Relaxed structures: Fd-3m LuIr2(111) on P63/mmc WSe2(0001)

3 cells of LuIr2(111) on 7 of WSe2(0001), with [11-2] along [5-4-10]; the film is strained by −4.1% and −4.1% in the plane and +4.0% along its normal. The learned potential PET-MAD placed the film on the substrate, for up to three pairs of terminations. DFT then relaxed up to 6 Å on each side of the interface, with the rest of the substrate held and the rest of the film rigid, and the same atoms of each slab alone.

The interface (36 Ir, 18 Lu, 56 Se and 28 W atoms), relaxed in r2SCAN+rVV10:
138
Lattice="-1.6497 8.5719 0 -6.5986 -5.7146 0 0 0 50.4" pbc="T T F"
Se -6.592 -1.912 6.786
Se -3.293 -1.912 6.786
Se -4.942 0.946 6.786
Se -1.643 0.946 6.786
Se -6.592 3.803 6.786
Se -3.293 3.803 6.786
Se -1.643 6.66 6.786
W -6.595 -3.817 8.45
W -4.945 -0.959 8.45
W -1.646 -0.959 8.45
W -6.595 1.898 8.45
W -3.296 1.898 8.45
W -4.945 4.755 8.45
W -1.646 4.755 8.45
Se -6.595 -1.912 10.11
Se -3.296 -1.912 10.11
Se -4.945 0.945 10.11
Se -1.646 0.945 10.11
Se -6.595 3.803 10.11
Se -3.296 3.803 10.11
Se -1.646 6.66 10.11
Se -6.599 -3.81 13.426
Se -4.949 -0.952 13.426
Se -1.65 -0.952 13.426
Se -6.599 1.905 13.426
Se -3.299 1.905 13.426
Se -4.949 4.762 13.426
Se -1.65 4.762 13.426
W -6.599 -1.905 15.092
W -3.299 -1.905 15.092
W -4.949 0.952 15.092
W -1.65 0.952 15.092
W -6.599 3.81 15.092
W -3.299 3.81 15.092
W -1.65 6.667 15.092
Se -6.599 -3.81 16.759
Se -4.949 -0.952 16.759
Se -1.65 -0.952 16.759
Se -6.599 1.905 16.759
Se -3.299 1.905 16.759
Se -4.949 4.762 16.759
Se -1.65 4.762 16.759
Se -6.599 -1.905 19.968
Se -3.299 -1.905 19.968
Se -4.949 0.952 19.968
Se -1.65 0.952 19.968
Se -6.599 3.81 19.968
Se -3.299 3.81 19.968
Se -1.65 6.667 19.968
W -6.599 -3.81 21.634
W -4.949 -0.952 21.634
W -1.65 -0.952 21.634
W -6.599 1.905 21.634
W -3.299 1.905 21.634
W -4.949 4.762 21.634
W -1.65 4.762 21.634
Se -6.599 -1.905 23.3
Se -3.299 -1.905 23.3
Se -4.949 0.952 23.3
Se -1.65 0.952 23.3
Se -6.599 3.81 23.3
Se -3.299 3.81 23.3
Se -1.65 6.667 23.3
Se -6.575 -3.805 26.526
Se -4.942 -0.941 26.519
Se -4.943 4.78 26.519
Se -1.597 -0.994 26.573
Se -6.644 1.897 26.596
Se -3.291 1.91 26.563
Se -1.617 4.828 26.585
W -6.58 -1.895 28.202
W -3.291 -1.883 28.199
W -5.007 0.933 28.213
W -1.581 0.9 28.191
W -6.576 3.813 28.21
W -3.277 3.891 28.193
W -1.64 6.675 28.334
Se -3.276 1.919 29.705
Se -6.582 -3.82 29.868
Se -4.954 -0.948 29.891
Se -4.918 4.796 29.864
Se -1.787 -0.902 30.045
Se -1.59 4.619 30.042
Se -6.463 2.038 30.095
Lu -4.94 -2.927 32.055
Lu -1.645 6.65 32.077
Lu -3.314 1.834 32.379
Ir -2.575 -0.9 32.453
Ir -6.034 2.784 32.487
Ir -1.168 3.928 32.483
Lu -5.546 -0.074 33.329
Lu -3.848 4.69 33.333
Lu -0.528 0.898 33.356
Ir -3.869 -1.999 34.468
Ir -6.331 -2.42 34.701
Ir -7.198 1.821 34.677
Ir -2.212 2.766 34.728
Ir -4.716 2.296 34.885
Ir -6.329 4.197 34.875
Ir -3.058 7.065 34.875
Ir -3.043 0.353 34.968
Ir -1.399 5.126 35.018
Lu -5.52 -0.062 36.524
Lu -0.544 0.919 36.523
Lu -3.878 4.717 36.528
Ir -4.944 -2.841 36.983
Ir -3.287 1.908 37.037
Ir -1.637 6.696 37.044
Lu -2.753 -0.983 37.648
Lu -6.052 2.827 37.648
Lu -1.103 3.779 37.648
Ir -6.091 -3.892 39.117
Ir -4.442 0.87 39.117
Ir -2.792 5.633 39.117
Ir -6.906 0.425 39.319
Ir -1.957 1.378 39.319
Ir -5.256 5.188 39.319
Ir -5.246 -1.518 39.418
Ir -3.596 3.244 39.418
Ir -1.946 8.007 39.418
Lu -2.748 -0.965 40.927
Lu -6.047 2.845 40.927
Lu -1.098 3.797 40.927
Ir -5.472 0.032 41.466
Ir -0.523 0.985 41.466
Ir -3.822 4.795 41.466
Lu -4.934 -2.848 42.258
Lu -3.284 1.915 42.258
Lu -1.635 6.677 42.258
Ir -6.592 -0.949 43.631
Ir -1.643 0.004 43.631
Ir -4.943 3.813 43.631
Ir -4.098 -0.468 43.651
Ir -5.76 1.452 43.663
Ir -0.811 2.404 43.663
Ir -7.397 3.341 43.651
Ir -2.448 4.294 43.651
Ir -4.11 6.214 43.663

The strained slab of Fd-3m LuIr2(111) alone (36 Ir and 18 Lu atoms), relaxed in r2SCAN+rVV10:
54
Lattice="-1.6497 8.5719 0 -6.5986 -5.7146 0 0 0 25.6" pbc="T T F"
Lu -4.938 -2.875 6.934
Lu -3.288 1.886 6.934
Lu -1.638 6.65 6.934
Ir -2.68 -0.897 7.5
Ir -5.98 2.913 7.5
Ir -1.03 3.865 7.5
Lu -5.505 -0.048 8.251
Lu -0.556 0.904 8.251
Lu -3.855 4.714 8.251
Ir -3.921 -2.027 9.534
Ir -7.22 1.784 9.535
Ir -2.271 2.736 9.535
Ir -6.395 -2.446 9.857
Ir -3.084 0.349 9.906
Ir -4.745 2.316 9.856
Ir -6.383 4.159 9.906
Ir -1.434 5.112 9.905
Ir -3.096 7.078 9.857
Lu -5.526 -0.059 11.469
Lu -0.577 0.894 11.469
Lu -3.876 4.703 11.469
Ir -4.929 -2.859 11.987
Ir -3.279 1.904 11.986
Ir -1.629 6.666 11.987
Lu -2.752 -1.002 12.611
Lu -6.051 2.808 12.611
Lu -1.102 3.76 12.611
Ir -6.09 -3.91 14.08
Ir -4.441 0.852 14.08
Ir -2.791 5.614 14.08
Ir -6.905 0.407 14.282
Ir -1.956 1.359 14.282
Ir -5.255 5.169 14.282
Ir -5.245 -1.536 14.38
Ir -3.595 3.226 14.38
Ir -1.946 7.988 14.38
Lu -2.747 -0.984 15.889
Lu -6.046 2.826 15.889
Lu -1.097 3.779 15.889
Ir -5.471 0.014 16.429
Ir -0.522 0.966 16.429
Ir -3.821 4.776 16.429
Lu -4.933 -2.866 17.221
Lu -3.283 1.896 17.221
Lu -1.633 6.658 17.221
Ir -6.591 -0.967 18.594
Ir -4.097 -0.487 18.614
Ir -1.642 -0.015 18.594
Ir -5.759 1.433 18.625
Ir -0.81 2.386 18.625
Ir -7.396 3.323 18.614
Ir -4.942 3.795 18.594
Ir -2.447 4.275 18.614
Ir -4.109 6.196 18.625

The interface (36 Ir, 18 Lu, 56 Se and 28 W atoms), relaxed in r2SCAN+rVV10:
138
Lattice="-1.6497 8.5719 0 -6.5986 -5.7146 0 0 0 51.2" pbc="T T F"
Se -6.592 -1.912 6.543
Se -3.293 -1.912 6.543
Se -4.942 0.946 6.543
Se -1.643 0.946 6.543
Se -6.592 3.803 6.543
Se -3.293 3.803 6.543
Se -1.643 6.66 6.543
W -6.595 -3.817 8.206
W -4.945 -0.959 8.206
W -1.646 -0.959 8.206
W -6.595 1.898 8.206
W -3.296 1.898 8.206
W -4.945 4.755 8.206
W -1.646 4.755 8.206
Se -6.595 -1.912 9.867
Se -3.296 -1.912 9.867
Se -4.945 0.945 9.867
Se -1.646 0.945 9.867
Se -6.595 3.803 9.867
Se -3.296 3.803 9.867
Se -1.646 6.66 9.867
Se -6.599 -3.81 13.183
Se -4.949 -0.952 13.183
Se -1.65 -0.952 13.183
Se -6.599 1.905 13.183
Se -3.299 1.905 13.183
Se -4.949 4.762 13.183
Se -1.65 4.762 13.183
W -6.599 -1.905 14.849
W -3.299 -1.905 14.849
W -4.949 0.952 14.849
W -1.65 0.952 14.849
W -6.599 3.81 14.849
W -3.299 3.81 14.849
W -1.65 6.667 14.849
Se -6.599 -3.81 16.515
Se -4.949 -0.952 16.515
Se -1.65 -0.952 16.515
Se -6.599 1.905 16.515
Se -3.299 1.905 16.515
Se -4.949 4.762 16.515
Se -1.65 4.762 16.515
Se -6.599 -1.905 19.724
Se -3.299 -1.905 19.724
Se -4.949 0.952 19.724
Se -1.65 0.952 19.724
Se -6.599 3.81 19.724
Se -3.299 3.81 19.724
Se -1.65 6.667 19.724
W -6.599 -3.81 21.391
W -4.949 -0.952 21.391
W -1.65 -0.952 21.391
W -6.599 1.905 21.391
W -3.299 1.905 21.391
W -4.949 4.762 21.391
W -1.65 4.762 21.391
Se -6.599 -1.905 23.057
Se -3.299 -1.905 23.057
Se -4.949 0.952 23.057
Se -1.65 0.952 23.057
Se -6.599 3.81 23.057
Se -3.299 3.81 23.057
Se -1.65 6.667 23.057
Se -6.575 -3.814 26.285
Se -4.931 -0.934 26.349
Se -1.632 -0.949 26.287
Se -6.611 1.911 26.264
Se -3.283 1.925 26.288
Se -4.943 4.746 26.271
Se -1.654 4.777 26.286
W -3.225 -1.966 27.96
W -6.653 -1.928 27.956
W -1.627 0.961 27.953
W -4.962 1.062 27.961
W -6.581 3.78 27.967
W -3.304 3.828 27.966
W -1.641 6.681 27.973
Se -4.932 -0.935 29.512
Se -6.584 -3.827 29.644
Se -1.625 -0.933 29.651
Se -6.619 1.919 29.694
Se -3.274 1.917 29.657
Se -4.951 4.75 29.688
Se -1.645 4.775 29.674
Lu -0.036 0.013 32.115
Lu -3.344 3.849 32.061
Lu -4.984 -0.913 32.281
Ir -5.74 -3.345 33.42
Ir -4.083 1.46 33.436
Ir -2.437 6.183 33.408
Ir -1.609 1.954 33.747
Ir -3.25 -2.809 33.784
Ir -7.402 -1.45 33.81
Ir -2.436 -0.491 33.802
Ir -6.565 1.012 33.798
Ir -5.748 3.325 33.765
Lu -0.035 0.042 35.342
Lu -3.334 3.849 35.323
Lu -4.982 -0.913 35.405
Ir -4.517 -3.739 35.847
Ir -2.858 1.038 35.847
Ir -1.217 5.79 35.858
Lu -2.248 -1.869 36.505
Lu -5.552 1.953 36.505
Lu -0.613 2.894 36.506
Ir -6.371 -0.453 37.95
Ir -1.422 0.499 37.95
Ir -4.721 4.309 37.95
Ir -5.565 -4.714 38.117
Ir -3.915 0.048 38.117
Ir -2.266 4.81 38.117
Ir -4.728 -2.357 38.199
Ir -3.078 2.405 38.199
Ir -1.428 7.167 38.199
Lu -2.29 -1.879 39.715
Lu -5.589 1.931 39.715
Lu -0.64 2.884 39.715
Ir -5.075 -0.88 40.313
Ir -0.127 0.072 40.313
Ir -3.426 3.882 40.313
Lu -4.501 -3.804 40.911
Lu -2.851 0.959 40.911
Lu -1.201 5.721 40.911
Ir -6.176 -1.937 42.417
Ir -3.645 -1.476 42.391
Ir -1.227 -0.984 42.417
Ir -6.944 2.333 42.391
Ir -4.526 2.825 42.417
Ir -1.995 3.286 42.391
Ir -5.297 0.401 42.781
Ir -0.348 1.353 42.781
Ir -3.648 5.163 42.781
Lu -4.516 -3.715 44.279
Lu -2.866 1.047 44.279
Lu -1.216 5.809 44.279
Ir -2.325 -1.801 44.7
Ir -5.624 2.009 44.7
Ir -0.675 2.961 44.7

The strained slab of Fd-3m LuIr2(111) alone (36 Ir and 18 Lu atoms), relaxed in r2SCAN+rVV10:
54
Lattice="-1.6497 8.5719 0 -6.5986 -5.7146 0 0 0 25.6" pbc="T T F"
Lu -5.019 -0.991 6.584
Lu -0.069 -0.039 6.584
Lu -3.368 3.771 6.584
Ir -5.774 -3.411 7.728
Ir -4.125 1.349 7.728
Ir -2.475 6.112 7.728
Ir -3.308 -2.803 8.095
Ir -6.608 1.007 8.095
Ir -1.658 1.958 8.093
Ir -7.375 -1.466 8.16
Ir -2.426 -0.513 8.16
Ir -5.725 3.297 8.159
Lu -5.003 -0.911 9.733
Lu -0.053 0.042 9.733
Lu -3.353 3.851 9.732
Ir -4.533 -3.725 10.191
Ir -2.883 1.039 10.191
Ir -1.234 5.8 10.191
Lu -2.28 -1.859 10.858
Lu -5.579 1.951 10.858
Lu -0.63 2.903 10.858
Ir -6.4 -0.444 12.297
Ir -1.451 0.508 12.297
Ir -4.75 4.318 12.297
Ir -5.594 -4.705 12.464
Ir -4.757 -2.348 12.547
Ir -3.945 0.057 12.464
Ir -3.107 2.414 12.547
Ir -2.295 4.819 12.464
Ir -1.457 7.176 12.547
Lu -2.319 -1.869 14.062
Lu -5.618 1.94 14.062
Lu -0.669 2.893 14.062
Ir -5.105 -0.871 14.661
Ir -0.156 0.081 14.661
Ir -3.455 3.891 14.661
Lu -4.53 -3.794 15.258
Lu -2.88 0.968 15.258
Lu -1.23 5.73 15.258
Ir -3.674 -1.467 16.739
Ir -6.973 2.342 16.739
Ir -2.024 3.295 16.739
Ir -6.205 -1.928 16.764
Ir -1.256 -0.975 16.764
Ir -4.555 2.835 16.764
Ir -5.327 0.41 17.128
Ir -0.378 1.363 17.128
Ir -3.677 5.172 17.128
Lu -4.545 -3.706 18.626
Lu -2.895 1.056 18.626
Lu -1.245 5.818 18.626
Ir -2.354 -1.792 19.047
Ir -5.653 2.018 19.047
Ir -0.704 2.97 19.047

The interface (36 Ir, 18 Lu, 56 Se and 28 W atoms), relaxed in r2SCAN+rVV10:
138
Lattice="-1.6497 8.5719 0 -6.5986 -5.7146 0 0 0 50.4" pbc="T T F"
Se -6.592 -1.912 6.529
Se -3.293 -1.912 6.529
Se -4.942 0.946 6.529
Se -1.643 0.946 6.529
Se -6.592 3.803 6.529
Se -3.293 3.803 6.529
Se -1.643 6.66 6.529
W -6.595 -3.817 8.192
W -4.945 -0.959 8.192
W -1.646 -0.959 8.192
W -6.595 1.898 8.192
W -3.296 1.898 8.192
W -4.945 4.755 8.192
W -1.646 4.755 8.192
Se -6.595 -1.912 9.853
Se -3.296 -1.912 9.853
Se -4.945 0.945 9.853
Se -1.646 0.945 9.853
Se -6.595 3.803 9.853
Se -3.296 3.803 9.853
Se -1.646 6.66 9.853
Se -6.599 -3.81 13.169
Se -4.949 -0.952 13.169
Se -1.65 -0.952 13.169
Se -6.599 1.905 13.169
Se -3.299 1.905 13.169
Se -4.949 4.762 13.169
Se -1.65 4.762 13.169
W -6.599 -1.905 14.835
W -3.299 -1.905 14.835
W -4.949 0.952 14.835
W -1.65 0.952 14.835
W -6.599 3.81 14.835
W -3.299 3.81 14.835
W -1.65 6.667 14.835
Se -6.599 -3.81 16.501
Se -4.949 -0.952 16.501
Se -1.65 -0.952 16.501
Se -6.599 1.905 16.501
Se -3.299 1.905 16.501
Se -4.949 4.762 16.501
Se -1.65 4.762 16.501
Se -6.599 -1.905 19.71
Se -3.299 -1.905 19.71
Se -4.949 0.952 19.71
Se -1.65 0.952 19.71
Se -6.599 3.81 19.71
Se -3.299 3.81 19.71
Se -1.65 6.667 19.71
W -6.599 -3.81 21.377
W -4.949 -0.952 21.377
W -1.65 -0.952 21.377
W -6.599 1.905 21.377
W -3.299 1.905 21.377
W -4.949 4.762 21.377
W -1.65 4.762 21.377
Se -6.599 -1.905 23.043
Se -3.299 -1.905 23.043
Se -4.949 0.952 23.043
Se -1.65 0.952 23.043
Se -6.599 3.81 23.043
Se -3.299 3.81 23.043
Se -1.65 6.667 23.043
Se -6.554 -3.864 26.289
Se -4.897 -0.992 26.309
Se -1.601 -0.994 26.285
Se -6.537 1.85 26.296
Se -3.252 1.843 26.304
Se -4.9 4.706 26.277
Se -1.596 4.706 26.269
W -3.237 -1.972 27.947
W -3.243 3.761 27.944
W -1.605 6.606 27.938
W -6.555 -1.96 27.954
W -4.895 0.911 27.985
W -1.599 0.904 27.971
W -6.55 3.761 27.952
Se -6.546 -3.86 29.623
Se -4.876 -1.042 29.631
Se -1.605 -1.021 29.625
Se -6.599 1.865 29.62
Se -4.877 4.703 29.626
Se -1.595 4.71 29.614
Se -3.232 1.899 29.662
Ir -4.466 -1.651 32.031
Ir -7.685 2.06 32.04
Ir -2.829 2.752 32.116
Ir -1.955 -1.316 32.344
Ir -4.545 4.867 32.275
Ir -6.936 -2.27 32.515
Ir -6.207 0.074 32.538
Ir -1.069 1.009 32.556
Ir -5.273 2.538 32.57
Lu -2.144 5.305 33.63
Lu -5.286 -4.112 33.763
Lu -3.689 0.543 33.751
Ir -3.222 -2.238 34.456
Ir -6.609 1.573 34.559
Ir -1.652 2.551 34.571
Lu -5.953 -1.315 35.087
Lu -0.963 -0.365 35.081
Lu -4.277 3.429 35.075
Ir -5.063 1.032 36.515
Ir -3.399 5.809 36.497
Ir -6.713 -3.719 36.557
Ir -4.259 -3.261 36.723
Ir -3.457 -0.882 36.845
Ir -7.567 0.569 36.816
Ir -2.62 1.511 36.797
Ir -6.741 2.932 36.897
Ir -1.805 3.89 36.876
Lu -5.949 -1.353 38.385
Lu -1 -0.401 38.385
Lu -4.299 3.409 38.385
Ir -5.44 -4.167 38.977
Ir -3.791 0.595 38.977
Ir -2.141 5.357 38.977
Lu -3.205 -2.331 39.501
Lu -6.504 1.479 39.501
Lu -1.555 2.431 39.501
Ir -6.519 -5.259 41.091
Ir -7.3 -0.957 41.052
Ir -4.869 -0.497 41.091
Ir -2.351 -0.005 41.052
Ir -5.65 3.805 41.052
Ir -3.22 4.265 41.091
Ir -5.679 -2.891 41.424
Ir -4.03 1.871 41.424
Ir -2.38 6.634 41.424
Lu -3.225 -2.328 42.727
Lu -6.524 1.482 42.727
Lu -1.575 2.434 42.727
Ir -6.014 -1.265 43.46
Ir -1.065 -0.312 43.46
Ir -4.364 3.497 43.46
Lu -5.446 -4.179 44.007
Lu -3.796 0.583 44.007
Lu -2.146 5.346 44.007

The strained slab of Fd-3m LuIr2(111) alone (36 Ir and 18 Lu atoms), relaxed in r2SCAN+rVV10:
54
Lattice="-1.6497 8.5719 0 -6.5986 -5.7146 0 0 0 25.6" pbc="T T F"
Ir -7.019 -2.412 6.873
Ir -4.526 -1.947 6.905
Ir -2.071 -1.46 6.873
Ir -7.825 1.863 6.905
Ir -5.37 2.35 6.873
Ir -2.876 2.815 6.905
Ir -6.159 -0.077 7.132
Ir -1.21 0.876 7.132
Ir -4.509 4.685 7.132
Lu -5.353 -4.294 8.289
Lu -3.704 0.468 8.289
Lu -2.054 5.23 8.289
Ir -3.16 -2.321 9.159
Ir -6.459 1.489 9.159
Ir -1.51 2.441 9.159
Lu -5.897 -1.428 9.679
Lu -0.948 -0.476 9.679
Lu -4.247 3.334 9.679
Ir -6.684 -3.828 11.238
Ir -4.268 -3.384 11.243
Ir -7.567 0.426 11.243
Ir -5.034 0.934 11.238
Ir -2.618 1.378 11.243
Ir -3.385 5.696 11.238
Ir -3.421 -1.014 11.536
Ir -6.72 2.796 11.536
Ir -1.772 3.748 11.536
Lu -5.879 -1.439 12.997
Lu -0.93 -0.487 12.997
Lu -4.229 3.323 12.997
Ir -5.37 -4.253 13.588
Ir -3.721 0.509 13.588
Ir -2.071 5.271 13.588
Lu -3.135 -2.417 14.113
Lu -6.435 1.392 14.113
Lu -1.486 2.345 14.113
Ir -6.449 -5.346 15.703
Ir -7.23 -1.043 15.664
Ir -4.8 -0.584 15.703
Ir -2.281 -0.091 15.664
Ir -5.58 3.719 15.664
Ir -3.15 4.179 15.703
Ir -5.61 -2.977 16.036
Ir -3.96 1.785 16.036
Ir -2.31 6.547 16.036
Lu -3.155 -2.414 17.339
Lu -6.455 1.395 17.339
Lu -1.506 2.348 17.339
Ir -5.944 -1.351 18.072
Ir -0.995 -0.399 18.072
Ir -4.295 3.411 18.072
Lu -5.376 -4.265 18.619
Lu -3.726 0.497 18.619
Lu -2.077 5.259 18.619
